Relaxed surfaces of Ba2Zn3Ga5 (P-4m2)

Miller indices refer to the conventional cell with roughly a = 4.5 Å, c = 10.9 Å. A slab's termination, or an adsorbate's site, needn't be the most stable one. Unless it was free, the lattice is the bulk crystal's, which may come from another functional.

A (112) slab (8 Ba, 20 Ga and 12 Zn atoms), relaxed in r2SCAN+rVV10:
40
Lattice="6.2997 0 0 0 12.576 0 0 0 25.3395" pbc="T T F"
Ga 4.725 0.393 8.034
Ba 1.562 1.57 8.196
Ga 4.71 6.391 8.215
Ba 1.579 7.859 8.257
Ga 0.264 4.725 8.689
Zn 2.904 4.726 8.74
Zn 3.364 11.02 8.821
Zn 6.091 11.024 8.822
Ga 4.723 2.844 9.014
Ga 4.727 8.866 9.082
Ga 1.579 11.541 10.546
Ga 1.558 5.369 10.838
Ga 3.151 3.288 11.137
Zn 6.276 3.308 11.129
Zn 0.02 9.491 11.063
Zn 3.139 9.49 11.062
Ba 4.729 0.192 11.415
Ba 4.73 6.402 11.544
Ga 1.585 1.299 11.95
Ga 1.584 7.628 12.14
Ga 4.734 9.635 13.2
Ga 4.735 3.388 13.39
Ba 1.58 10.86 13.796
Ba 1.579 4.495 13.924
Ga 0.001 1.399 14.202
Zn 3.126 1.379 14.21
Zn 3.17 7.772 14.277
Zn 6.289 7.773 14.278
Ga 4.708 11.894 14.501
Ga 4.729 5.721 14.794
Ga 1.574 1.843 16.325
Ga 1.578 8.397 16.258
Zn 0.214 6.243 16.518
Zn 2.941 6.238 16.518
Zn 6.054 12.537 16.599
Ga 3.414 12.538 16.651
Ba 4.712 3.117 17.144
Ba 4.729 9.404 17.083
Ga 1.561 10.872 17.124
Ga 1.575 4.294 17.306

A (103) slab (8 Ba, 20 Ga and 12 Zn atoms), relaxed in r2SCAN+rVV10 with the first 20 atoms held:
40
Lattice="4.4545 0 0 0 17.2353 0 0 0 25.6459" pbc="T T F"
Ga 0 3.437 10.713
Zn 2.227 12.054 10.713
Ga 0 0.814 11.019
Ga 2.227 9.467 11.063
Ba 0 6.881 11.415
Ba 2.227 15.501 11.417
Ga 2.227 4.333 11.813
Ga 0 12.915 11.77
Zn 2.227 1.71 12.12
Zn 0 10.328 12.12
Zn 2.227 8.601 13.526
Ga 0 17.218 13.526
Ga 0 14.595 13.833
Ga 2.227 6.013 13.876
Ba 0 3.428 14.229
Ba 2.227 12.047 14.23
Ga 2.227 0.879 14.626
Ga 0 9.461 14.583
Zn 0 6.874 14.933
Zn 2.227 15.491 14.933
Ga 0 6.855 8.099
Ga 0 4.346 8.211
Zn 2.227 15.5 8.205
Ba 2.227 1.819 8.418
Ga 2.227 12.984 8.368
Ba 0 10.418 8.469
Ga 0 16.471 8.917
Ga 2.227 7.837 8.955
Zn 0 13.913 9.209
Zn 2.227 5.256 9.326
Ga 0 13.635 16.353
Zn 2.227 4.971 16.462
Ga 0 11.043 16.692
Ga 2.227 2.415 16.754
Ba 2.227 8.471 17.165
Ba 0 17.068 17.221
Ga 0 5.913 17.262
Zn 0 3.397 17.43
Ga 2.227 14.607 17.379
Zn 2.227 12.034 17.458

A (100) slab (6 Ba, 15 Ga and 9 Zn atoms), relaxed in r2SCAN+rVV10 with the first 10 atoms held:
30
Lattice="4.4545 0 0 0 10.8844 0 0 0 26.9364" pbc="T T F"
Zn 0 0 12.355
Ba 2.227 2.722 12.355
Ga 0 5.442 12.355
Ga 2.227 6.861 12.355
Ga 2.227 9.522 12.355
Zn 2.227 0 14.582
Ga 0 1.363 14.582
Ga 0 4.023 14.582
Zn 2.227 5.442 14.582
Ba 0 8.162 14.582
Ba 2.227 2.746 7.711
Ga 0 5.491 7.809
Ga 2.227 9.53 7.848
Ga 2.227 6.781 7.901
Zn 0 10.76 8.012
Ga 0 4.039 10.011
Zn 2.227 0.021 10.144
Ga 0 1.389 10.075
Ba 0 8.146 10.112
Zn 2.227 5.419 10.172
Ba 2.227 2.734 16.822
Ga 0 5.425 16.803
Zn 0 10.85 16.786
Ga 2.227 6.865 16.931
Ga 2.227 9.507 16.866
Zn 2.227 0.142 18.954
Ga 0 1.373 19.085
Ga 0 4.082 19.124
Zn 2.227 5.332 19.061
Ba 0 8.201 19.187

A (111) slab (16 Ba, 40 Ga and 24 Zn atoms), relaxed in r2SCAN+rVV10:
80
Lattice="6.2997 0 0 0 22.6619 0 0 0 27.9028" pbc="T T F"
Ba 1.576 18.174 8.119
Zn 0.257 21.283 8.236
Zn 2.908 21.285 8.244
Ga 4.712 16.925 8.486
Ga 1.566 6.113 8.702
Ba 4.729 7.609 8.652
Ga 4.733 19.664 8.694
Ga 1.583 8.573 9.372
Ga 3.391 4.546 9.534
Ga 0.24 15.456 9.465
Zn 2.923 15.473 9.521
Zn 6.081 4.561 9.591
Ga 1.576 0.156 9.708
Ba 4.722 1.384 9.816
Ba 1.562 12.321 9.816
Ga 4.72 11.158 10.065
Ga 1.587 2.786 10.248
Ga 4.73 13.773 10.336
Zn 3.258 20.884 10.777
Zn 6.209 20.892 10.776
Zn 0.03 9.536 11.125
Zn 3.131 9.543 11.135
Ga 1.551 16.694 11.339
Ga 4.688 5.371 11.623
Ba 4.724 17.84 11.628
Ga 1.581 19.214 11.87
Ba 1.572 6.549 12.001
Zn 6.295 14.799 12.242
Ga 4.733 7.872 12.269
Ga 3.14 14.789 12.257
Ga 0.082 3.531 12.392
Zn 3.043 3.528 12.379
Ga 4.729 21.845 12.651
Ga 1.576 10.521 12.929
Ba 1.578 0.441 12.99
Ga 4.724 1.771 13.348
Ba 4.731 11.832 13.315
Ga 1.585 13.124 13.575
Zn 3.186 20.031 13.765
Zn 6.271 20.028 13.768
Zn 0.037 8.708 14.137
Zn 3.121 8.711 14.135
Ga 4.734 15.616 14.328
Ga 1.574 4.306 14.554
Ba 1.581 16.907 14.587
Ba 4.728 5.636 14.912
Ga 4.726 18.218 14.973
Ga 1.579 6.895 15.252
Ga 3.232 2.546 15.511
Zn 6.193 2.549 15.524
Ga 6.289 13.951 15.646
Ga 1.584 20.868 15.634
Zn 3.145 13.941 15.66
Ba 4.722 22.19 15.902
Ga 4.731 9.526 16.033
Ga 1.539 0.707 16.279
Ba 1.574 10.899 16.275
Ga 4.701 12.045 16.564
Zn 3.18 19.204 16.778
Zn 6.281 19.196 16.767
Zn 3.059 7.847 17.126
Zn 0.108 7.856 17.126
Ga 1.581 14.966 17.567
Ga 4.736 3.292 17.655
Ga 1.57 17.581 17.838
Ba 1.572 4.693 18.087
Ba 4.712 16.419 18.086
Ga 4.726 5.922 18.194
Zn 2.931 1.516 18.312
Ga 0.241 1.531 18.368
Ga 3.39 13.283 18.438
Zn 6.072 13.266 18.382
Ga 4.733 20.166 18.531
Ga 1.583 9.075 19.209
Ga 4.716 22.627 19.201
Ba 1.58 21.13 19.25
Ga 1.562 11.815 19.417
Zn 3.407 7.456 19.667
Zn 6.058 7.454 19.658
Ba 4.725 10.565 19.784

A (205) slab (14 Ba, 35 Ga and 21 Zn atoms), relaxed in r2SCAN+rVV10 with the first 28 atoms held:
70
Lattice="4.4545 0 0 0 31.144 0 0 0 27.476" pbc="T T F"
Ga 2.227 23.82 11.596
Zn 2.227 2.211 11.792
Ga 0 17.783 11.792
Ga 0 27.318 11.988
Ba 0 21.277 12.18
Ga 0 15.198 12.334
Zn 2.227 9.201 12.57
Zn 0 24.773 12.57
Ga 2.227 18.775 12.807
Ba 2.227 12.696 12.96
Ga 2.227 6.655 13.153
Ga 0 0.618 13.349
Zn 2.227 16.19 13.349
Ga 0 10.153 13.545
Ba 0 4.112 13.737
Ga 0 29.178 13.891
Zn 0 7.608 14.127
Zn 2.227 23.18 14.127
Ga 2.227 1.61 14.364
Ba 2.227 26.675 14.517
Ga 2.227 20.635 14.71
Ga 0 14.597 14.906
Zn 2.227 30.169 14.906
Ga 0 24.132 15.102
Ba 0 18.091 15.294
Ga 0 12.013 15.448
Zn 2.227 6.015 15.684
Zn 0 21.587 15.684
Zn 2.227 29.686 8.247
Ga 2.227 27.161 8.768
Ga 0 30.735 8.844
Ga 0 20.982 8.876
Ba 0 24.587 8.975
Ga 0 18.488 9.214
Zn 0 28.172 9.229
Ga 2.227 22.028 9.643
Ba 2.227 15.981 9.663
Zn 2.227 12.41 9.77
Ga 2.227 9.906 10.153
Zn 2.227 19.482 10.246
Ga 0 3.794 10.399
Ga 0 13.444 10.376
Ba 0 7.343 10.489
Ga 0 1.29 10.734
Zn 0 10.919 10.884
Ga 2.227 4.785 11.206
Zn 2.227 26.297 11.17
Ba 2.227 29.931 11.44
Ba 2.227 9.472 16.013
Ga 2.227 15.575 15.961
Ga 2.227 3.448 16.321
Zn 2.227 13.002 16.406
Ga 0 28.478 16.488
Ga 0 6.95 16.672
Ba 0 0.864 17.019
Zn 0 4.403 17.041
Ga 0 25.916 17.074
Zn 2.227 19.805 17.407
Ga 2.227 29.541 17.439
Ba 2.227 23.378 17.743
Zn 2.227 26.976 17.739
Ga 2.227 17.276 17.932
Ga 0 11.133 18.119
Ga 0 20.817 18.084
Zn 0 18.315 18.489
Ba 0 14.708 18.567
Ga 0 8.544 18.688
Ga 2.227 12.234 18.887
Ba 2.227 6.011 19.081
Zn 2.227 9.624 19.232

A (114) slab (12 Ba, 30 Ga and 18 Zn atoms), relaxed in r2SCAN+rVV10:
60
Lattice="6.2997 0 0 0 16.6497 0 0 0 28.153" pbc="T T F"
Ba 1.561 0.728 7.791
Ga 4.704 1.803 8.846
Ga 1.574 14.176 8.826
Ga 0.292 3.53 9.128
Zn 2.853 3.525 9.133
Ga 4.708 5.161 9.065
Zn 0.188 12.158 9.189
Zn 2.972 12.157 9.181
Ga 1.583 10.025 9.53
Ba 1.578 6.607 9.584
Ba 4.716 15.032 9.862
Ga 4.729 7.185 10.763
Ga 4.73 11.64 10.919
Ga 1.571 15.854 10.855
Ga 3.155 1.325 11.008
Zn 6.272 1.338 10.976
Zn 3.44 9.368 11.011
Zn 6.02 9.369 11.009
Ga 1.561 3.393 11.364
Ba 1.586 12.605 12.182
Ba 4.726 4.185 12.299
Zn 0.028 7.22 12.799
Zn 3.131 7.217 12.799
Ga 1.578 9.28 12.864
Ga 4.733 13.435 12.965
Ga 0.054 15.49 12.977
Zn 3.105 15.493 12.976
Ga 4.738 0.879 13.102
Ga 1.58 5.142 13.256
Ba 4.731 10.145 14.04
Ba 1.582 1.702 14.113
Ga 4.73 6.705 14.897
Ga 1.588 10.968 15.051
Ga 3.203 13.007 15.176
Zn 6.255 13.004 15.177
Ga 1.583 15.062 15.188
Ga 4.728 2.567 15.289
Zn 3.178 4.627 15.354
Zn 6.281 4.63 15.354
Ba 1.577 7.662 15.854
Ba 4.736 15.892 15.971
Ga 4.711 8.454 16.789
Zn 0.29 2.48 17.142
Zn 2.871 2.478 17.144
Ga 0.005 10.522 17.145
Ga 1.58 0.208 17.234
Zn 3.122 10.509 17.177
Ga 4.721 12.643 17.298
Ga 1.579 4.662 17.39
Ba 1.567 13.465 18.291
Ga 4.733 1.822 18.623
Ba 4.728 5.24 18.569
Ga 3.442 8.317 19.025
Zn 6.002 8.322 19.02
Zn 3.338 16.339 18.964
Zn 6.122 16.34 18.972
Ga 1.558 6.686 19.088
Ga 1.555 10.045 19.307
Ga 4.724 14.321 19.327
Ba 4.711 11.119 20.362

A (114) slab (18 Ba, 45 Ga and 27 Zn atoms), relaxed in r2SCAN+rVV10:
90
Lattice="6.2997 0 0 0 16.6497 0 0 0 34.3304" pbc="T T F"
Ba 1.571 0.712 7.785
Ga 4.71 1.8 8.834
Ga 1.557 14.16 8.845
Ga 0.286 3.548 9.017
Zn 2.868 3.551 9.034
Ga 4.718 5.22 9.011
Zn 0.171 12.137 9.231
Zn 2.972 12.156 9.207
Ba 1.581 6.621 9.636
Ga 1.589 10.02 9.601
Ba 4.712 15.031 9.867
Ga 4.739 7.218 10.796
Ga 1.565 15.839 10.873
Ga 3.15 1.311 10.99
Zn 6.275 1.332 10.954
Ga 4.709 11.639 10.967
Zn 3.43 9.369 11.105
Zn 6.019 9.39 11.089
Ga 1.559 3.367 11.259
Ba 4.724 4.191 12.157
Ba 1.571 12.615 12.196
Zn 3.172 7.209 12.903
Zn 6.287 7.206 12.916
Ga 1.569 9.256 12.95
Ga 4.715 13.433 12.976
Ga 0.009 15.518 13.013
Zn 3.14 15.528 13.006
Ga 4.738 0.934 13.097
Ga 1.583 5.15 13.1
Ba 1.582 1.778 14.109
Ba 4.728 10.163 14.138
Ga 4.728 6.791 15.026
Ga 4.731 2.648 15.124
Ga 1.575 11.009 15.059
Ga 1.585 15.165 15.135
Zn 0.016 4.716 15.167
Zn 3.147 4.714 15.175
Ga 3.19 13.089 15.157
Zn 6.262 13.091 15.154
Ba 1.58 7.699 16.053
Ba 4.732 16.028 16.135
Ga 1.583 0.243 17.132
Ga 4.729 8.556 17.068
Zn 0.027 2.348 17.165
Zn 3.142 2.348 17.165
Ga 1.583 4.453 17.198
Ga 0.044 10.673 17.165
Zn 3.111 10.673 17.165
Ga 4.729 12.79 17.263
Ba 4.732 5.318 18.196
Ba 1.58 13.647 18.278
Ga 4.731 2.049 19.206
Ga 1.585 6.181 19.195
Ga 3.19 8.258 19.174
Zn 6.262 8.255 19.176
Zn 0.016 16.63 19.163
Zn 3.147 16.632 19.155
Ga 1.575 10.337 19.271
Ga 4.728 14.555 19.305
Ba 1.582 2.918 20.222
Ba 4.728 11.183 20.193
Ga 4.738 3.762 21.233
Ga 1.583 16.196 21.23
Ga 0.009 5.828 21.317
Zn 3.14 5.818 21.324
Ga 4.715 7.913 21.354
Ga 1.569 12.09 21.38
Zn 3.172 14.137 21.428
Zn 6.287 14.14 21.414
Ba 1.571 8.731 22.135
Ba 4.724 0.505 22.173
Ga 1.559 1.33 23.071
Zn 3.43 11.977 23.226
Zn 6.019 11.956 23.242
Ga 3.15 3.386 23.341
Zn 6.275 3.365 23.376
Ga 4.709 9.707 23.363
Ga 1.565 5.507 23.457
Ga 4.739 14.129 23.535
Ba 4.712 6.315 24.463
Ga 1.589 11.326 24.73
Ba 1.581 14.725 24.695
Zn 0.171 9.209 25.099
Zn 2.972 9.19 25.123
Ga 0.286 1.148 25.313
Zn 2.868 1.145 25.296
Ga 4.718 16.126 25.319
Ga 4.71 2.897 25.497
Ga 1.557 7.186 25.485
Ba 1.571 3.984 26.546

A (215) slab (16 Ba, 40 Ga and 24 Zn atoms), relaxed in r2SCAN+rVV10 with the first 32 atoms held:
80
Lattice="9.9607 0 0 0 14.7541 0 0 0 26.8222" pbc="T T F"
Ba 0 1.354 11.207
Ba 4.98 8.733 11.206
Ga 1.992 7.057 11.389
Ga 6.972 14.476 11.351
Zn 3.984 5.38 11.574
Zn 8.965 12.757 11.574
Zn 6.972 6.052 12.309
Ga 1.992 13.429 12.309
Ga 8.965 4.374 12.494
Ga 3.984 11.71 12.532
Ba 5.976 2.699 12.677
Ba 0.996 10.078 12.675
Ga 2.988 1.067 12.821
Ga 7.969 8.402 12.859
Zn 0 6.725 13.044
Zn 4.98 14.102 13.044
Ga 7.969 0.02 13.779
Zn 2.988 7.397 13.779
Ga 4.98 5.719 13.964
Ga 0 13.055 14.002
Ba 1.992 4.044 14.147
Ba 6.972 11.423 14.145
Ga 8.965 2.412 14.29
Ga 3.984 9.747 14.328
Zn 0.996 0.692 14.513
Zn 5.976 8.069 14.513
Ga 3.984 1.365 15.248
Zn 8.965 8.742 15.248
Ga 0.996 7.064 15.433
Ga 5.976 14.4 15.471
Ba 7.969 5.389 15.616
Ba 2.988 12.768 15.615
Ga 0.985 0.996 7.934
Ga 5.855 8.557 7.942
Ba 3.176 6.16 8.127
Ga 3.57 9.638 8.07
Ba 8.117 13.504 8.08
Zn 8.739 2.131 8.231
Ga 5.231 11.445 8.492
Zn 2.549 2.788 8.581
Ga 0.352 4.044 8.681
Zn 7.451 10.257 8.711
Zn 4.93 3.327 9.427
Ga 9.869 10.756 9.387
Ba 8.884 7.243 9.49
Ba 3.952 14.606 9.481
Ga 6.764 1.639 9.595
Ga 1.77 9.028 9.644
Ga 0.953 13.103 9.874
Zn 7.917 3.939 10.028
Ga 5.961 5.623 9.962
Zn 2.959 11.335 10.1
Ga 6.04 12.094 10.896
Zn 1.051 4.781 10.99
Ga 2.954 3.052 11.098
Ga 7.977 10.379 11.227
Ga 5.028 3.764 15.675
Ga 0.019 11.089 15.732
Zn 1.909 9.355 15.817
Zn 6.913 2.013 15.876
Ga 0.101 2.79 16.776
Zn 5.097 10.182 16.808
Ga 6.997 8.403 16.95
Ga 2.02 1.007 17.031
Ga 1.186 5.136 17.217
Ga 6.168 12.499 17.246
Ba 3.99 6.905 17.272
Ba 8.986 14.275 17.276
Zn 3.076 3.425 17.418
Zn 7.997 10.778 17.371
Ga 2.713 10.095 18.092
Ga 7.756 2.653 18.208
Ga 5.603 4.043 18.227
Zn 0.562 11.457 18.204
Zn 9.162 4.722 18.64
Zn 4.146 12.097 18.589
Ba 4.927 0.711 18.721
Ga 7.024 6.099 18.714
Ba 9.883 8.106 18.701
Ga 2.004 13.404 18.803

A (101) slab (6 Ba, 15 Ga and 9 Zn atoms), relaxed in r2SCAN+rVV10 with the first 12 atoms held:
30
Lattice="4.4545 0 0 0 11.7606 0 0 0 28.167" pbc="T T F"
Ba 2.227 0.832 12.023
Ba 0 6.71 12.022
Ga 0 3.349 13.053
Zn 2.227 9.23 13.053
Ga 2.227 4.663 13.59
Ga 0 10.491 13.569
Ga 0 1.193 14.577
Ga 2.227 7.125 14.598
Zn 2.227 2.506 15.114
Zn 0 8.386 15.114
Ba 0 5.023 16.144
Ba 2.227 10.906 16.145
Ba 2.227 2.739 7.882
Ga 0 5.127 8.903
Zn 2.227 11.025 9.211
Ga 0 0.52 9.277
Ga 2.227 6.292 9.453
Ga 0 2.93 10.414
Ga 2.227 8.757 10.446
Zn 0 10.125 10.763
Zn 2.227 4.181 11.048
Ga 0 1.626 17.131
Zn 2.227 7.488 17.423
Ga 2.227 2.938 17.747
Ga 0 8.863 17.72
Ga 0 11.28 18.83
Zn 0 6.592 18.946
Ga 2.227 5.331 18.95
Zn 2.227 0.685 19.18
Ba 0 3.132 20.267

A (102) slab (12 Ba, 30 Ga and 18 Zn atoms), relaxed in r2SCAN+rVV10 with the first 26 atoms held:
60
Lattice="8.9091 0 0 0 14.0656 0 0 0 26.1419" pbc="T T F"
Zn 2.227 2.801 11.347
Zn 6.682 2.801 11.347
Zn 2.227 9.833 11.347
Zn 6.682 9.833 11.347
Ba 2.227 13.351 11.348
Ba 6.682 13.351 11.348
Ga 2.227 7.368 12.208
Ga 6.682 7.368 12.208
Ga 0 10.888 12.21
Ga 4.455 10.888 12.21
Ga 0 1.39 13.071
Ga 4.455 1.39 13.071
Ba 0 4.905 13.07
Ba 4.455 4.905 13.07
Zn 0 8.423 13.071
Zn 4.455 8.423 13.071
Ga 0 12.947 13.895
Ga 4.455 12.947 13.895
Ga 2.227 2.488 13.969
Ga 6.682 2.488 13.969
Zn 2.227 7.012 14.794
Zn 6.682 7.012 14.794
Ba 2.227 10.529 14.795
Ba 6.682 10.529 14.795
Zn 2.227 14.045 14.794
Zn 6.682 14.045 14.794
Ba 2.227 2.423 7.908
Zn 6.682 12.814 8.195
Zn 2.227 12.874 8.161
Ga 4.474 13.95 8.65
Ga 8.889 13.95 8.65
Ga 6.682 10.314 8.876
Ga 2.227 10.403 8.876
Zn 4.472 11.445 9.3
Zn 8.892 11.445 9.3
Ba 0.01 7.817 9.525
Ba 4.445 7.817 9.525
Ga 4.504 4.267 9.671
Ga 8.859 4.267 9.671
Ga 4.476 1.772 10.389
Ga 8.888 1.772 10.389
Ga 2.227 5.278 10.48
Ga 6.682 5.297 10.523
Ga 2.227 4.499 15.684
Ga 0.009 8.102 15.664
Ga 4.445 8.102 15.664
Ga 6.682 4.566 15.795
Zn 0.072 5.622 16.245
Zn 4.382 5.622 16.245
Ga 0.029 12.49 16.605
Ga 4.426 12.49 16.605
Ba 4.469 2.017 16.675
Ba 8.895 2.017 16.675
Ga 0.015 9.976 17.445
Ga 4.44 9.976 17.445
Ga 6.682 13.546 17.368
Ga 2.227 13.686 17.378
Zn 6.682 11.036 18.048
Zn 2.227 11.134 17.974
Ba 6.682 7.438 18.159

A (223) slab (16 Ba, 40 Ga and 24 Zn atoms), relaxed in r2SCAN+rVV10 with the first 32 atoms held:
80
Lattice="6.2997 0 0 3.1498 23.7312 0 0 0 27.6721" pbc="T T F"
Zn 3.15 2.484 11.669
Ga 6.3 2.484 11.669
Ga 4.725 6.853 11.849
Ba 4.725 23.093 12.031
Ga 7.875 15.651 12.234
Zn 3.15 19.969 12.391
Zn 6.3 19.969 12.391
Ga 4.725 0.555 12.549
Ba 4.725 16.844 12.752
Ga 1.575 9.353 12.934
Ga 3.15 13.722 13.114
Zn 6.3 13.722 13.114
Ga 7.875 18.092 13.293
Ba 4.725 10.6 13.475
Ga 1.575 3.158 13.679
Zn 3.15 7.476 13.836
Zn 6.3 7.476 13.836
Ga 1.575 11.793 13.993
Ba 4.725 4.352 14.197
Ga 4.725 20.591 14.379
Ga 3.15 1.229 14.558
Zn 6.3 1.229 14.558
Ga 1.575 5.599 14.738
Ba 7.875 21.839 14.92
Ga 4.725 14.397 15.123
Zn 3.15 18.714 15.281
Zn 6.3 18.714 15.281
Ga 4.725 23.032 15.438
Ba 7.875 15.59 15.641
Ga 4.725 8.099 15.823
Zn 3.15 12.468 16.003
Ga 6.3 12.468 16.003
Ga 1.569 5.484 8.115
Ba 4.728 6.922 8.277
Ga 4.723 23.093 8.71
Ga 3.33 3.78 8.82
Ba 4.718 0.582 8.89
Zn 6.153 3.801 8.912
Ga 1.584 7.859 9.114
Ga 1.603 1.903 9.537
Ga 4.717 16.601 9.504
Ba 7.876 18.066 9.609
Zn 3.309 21.235 9.701
Zn 6.144 21.243 9.69
Ga 4.718 10.506 10.226
Zn 2.962 14.923 10.235
Ga 6.521 14.905 10.183
Ba 1.563 11.744 10.252
Ga 4.728 19.207 10.367
Ga 4.681 4.428 10.922
Zn 3.121 8.694 10.941
Zn 6.333 8.688 10.932
Ga 4.737 13.111 10.968
Ba 1.569 5.57 11.461
Ga 7.873 21.83 11.48
Ga 4.721 16.841 16.142
Ba 1.572 9.349 16.304
Ga 4.745 1.75 16.671
Zn 3.092 6.265 16.71
Zn 6.363 6.271 16.711
Ga 4.695 10.492 16.712
Ba 1.572 3.079 17.316
Ga 7.879 19.479 17.302
Ga 4.723 4.246 17.502
Ga 3.362 23.708 17.511
Zn 6.125 23.679 17.455
Zn 3.033 17.482 17.942
Zn 6.417 17.488 17.933
Ga 7.887 13.182 18.112
Ba 4.724 20.603 18.08
Ga 7.871 22.011 18.184
Ga 3.397 11.419 18.736
Zn 6.071 11.409 18.674
Ga 1.582 7.178 18.946
Ba 4.714 14.543 18.857
Ga 7.869 15.724 18.983
Zn 3.418 5.546 19.197
Zn 6.045 5.545 19.189
Ga 1.566 9.877 19.538
Ba 4.726 8.585 19.742

A (205) slab (14 Ba, 35 Ga and 21 Zn atoms), relaxed in r2SCAN+rVV10 with the first 26 atoms held:
70
Lattice="4.4545 0 0 0 31.144 0 0 0 27.0896" pbc="T T F"
Ba 0 0.927 11.598
Ga 0 25.992 11.752
Zn 0 4.422 11.988
Zn 2.227 19.994 11.988
Ga 2.227 29.568 12.224
Ba 2.227 23.49 12.378
Ga 2.227 17.449 12.57
Ga 0 11.412 12.766
Zn 2.227 26.984 12.766
Ga 0 20.947 12.962
Ba 0 14.906 13.155
Ga 0 8.827 13.308
Zn 2.227 2.829 13.545
Zn 0 18.401 13.545
Ga 2.227 12.404 13.781
Ba 2.227 6.325 13.935
Ga 2.227 0.284 14.127
Zn 2.227 9.819 14.323
Ga 0 25.391 14.323
Ga 0 3.782 14.519
Ba 0 28.885 14.712
Ga 0 22.806 14.865
Zn 0 1.236 15.102
Zn 2.227 16.808 15.102
Ga 2.227 26.383 15.338
Ba 2.227 20.304 15.492
Ga 0 0.599 8.281
Ba 0 4.175 8.345
Ga 2.227 6.913 8.257
Ga 0 29.256 8.598
Zn 0 7.614 8.805
Ga 2.227 1.642 9.043
Ba 2.227 26.76 9.076
Zn 2.227 23.222 9.174
Ga 2.227 20.73 9.576
Zn 2.227 30.249 9.655
Ga 0 14.649 9.841
Ga 0 24.233 9.79
Ba 0 18.195 9.899
Ga 0 12.161 10.215
Zn 0 21.718 10.327
Zn 2.227 5.846 10.587
Ba 2.227 9.625 10.622
Ga 2.227 15.674 10.617
Ga 2.227 3.369 11.004
Zn 2.227 13.135 11.167
Ga 0 28.599 11.183
Ga 0 6.994 11.339
Ga 2.227 14.234 15.74
Ga 0 8.072 15.927
Zn 2.227 23.809 15.862
Ga 0 17.868 16.066
Ga 0 5.523 16.483
Ba 0 11.575 16.461
Zn 0 15.398 16.476
Ga 2.227 9.127 16.822
Zn 2.227 30.619 16.795
Zn 2.227 6.559 17.148
Ba 2.227 3.014 17.17
Ga 2.227 28.1 17.322
Ga 0 0.478 17.504
Ga 0 22.083 17.477
Zn 0 29.127 17.899
Ba 0 25.571 18.009
Ga 0 19.534 18.059
Zn 2.227 13.565 18.272
Ga 2.227 23.143 18.392
Ba 2.227 17.011 18.714
Zn 2.227 20.586 18.707
Ga 0 14.276 18.764

A (301) slab (14 Ba, 35 Ga and 21 Zn atoms), relaxed in r2SCAN+rVV10 with the first 26 atoms held:
70
Lattice="4.4545 0 0 0 32.9555 0 0 0 25.7309" pbc="T T F"
Zn 2.227 10.483 11.21
Ga 0 26.961 11.21
Ga 0 11.833 11.395
Ga 2.227 28.367 11.402
Ga 0 14.47 11.754
Ga 2.227 31.003 11.762
Zn 2.227 15.876 11.946
Zn 0 32.353 11.946
Ba 2.227 2.095 12.314
Ba 0 18.571 12.314
Ga 0 4.79 12.682
Zn 2.227 21.268 12.682
Ga 2.227 6.196 12.873
Ga 0 22.618 12.866
Ga 2.227 8.832 13.233
Ga 0 25.254 13.225
Zn 0 10.182 13.417
Zn 2.227 26.66 13.417
Ba 2.227 12.88 13.785
Ba 0 29.355 13.785
Ga 0 15.575 14.153
Zn 2.227 32.052 14.153
Ga 0 0.447 14.337
Ga 2.227 16.981 14.345
Ga 0 3.083 14.697
Ga 2.227 19.617 14.704
Ba 2.227 2.864 7.851
Ba 0 19.346 7.909
Ga 0 5.449 8.206
Zn 2.227 21.986 8.364
Ga 0 23.223 8.411
Ga 2.227 6.728 8.451
Ga 0 25.964 8.724
Ga 2.227 9.41 8.77
Zn 2.227 27.215 8.983
Zn 0 10.627 9.14
Ba 2.227 13.505 9.237
Ba 0 30.008 9.255
Ga 0 16.187 9.717
Ga 0 1.006 9.783
Ga 2.227 17.504 9.834
Zn 2.227 32.768 9.885
Ga 0 3.694 10.213
Ga 2.227 20.2 10.234
Zn 2.227 5.074 10.527
Zn 0 21.546 10.546
Ba 0 7.777 10.844
Ba 2.227 24.295 10.824
Zn 2.227 4.453 14.817
Zn 0 20.936 14.816
Ba 2.227 23.601 15.249
Ba 0 7.13 15.258
Zn 2.227 9.973 15.73
Ga 0 26.382 15.736
Ga 0 11.348 15.82
Ga 2.227 27.828 15.85
Zn 0 31.677 16.207
Ga 0 13.947 16.29
Zn 2.227 15.201 16.27
Ga 2.227 30.455 16.288
Ba 2.227 1.463 16.9
Ba 0 18.01 16.88
Zn 2.227 20.708 17.036
Ga 0 4.125 17.129
Ga 2.227 5.387 17.249
Ga 0 21.829 17.319
Zn 0 9.411 17.45
Ga 2.227 8.031 17.565
Ga 0 24.485 17.631
Zn 2.227 25.855 17.561
